Relaxed structures: WSTe on ZrSe2

In the stack, the two sheets are strained by up to about 3% to share a cell.

The stack (S4Se6Te4W4Zr3), relaxed in r2SCAN+rVV10:
21
Lattice="6.638 0 0 -3.319 5.7487 0 0 0 24.1547" pbc="T T F"
Se -1.106 1.916 7.013
Se 2.213 3.833 7.013
Se -1.106 5.748 7.013
Zr 0 0 8.563
Zr 3.319 1.916 8.56
Zr 0 3.833 8.563
Se 4.422 0.002 10.125
Se 1.11 1.916 10.12
Se 4.425 3.831 10.126
Te 0.305 2.087 13.775
Te 3.628 2.085 13.766
Te -1.347 4.964 13.768
Te 1.972 4.957 13.77
W 0.311 0.17 15.683
W 3.63 0.17 15.681
W -1.352 3.046 15.682
W 1.97 3.043 15.683
S 0.309 2.086 17.166
S 3.629 2.086 17.165
S -1.349 4.961 17.165
S 1.97 4.96 17.165
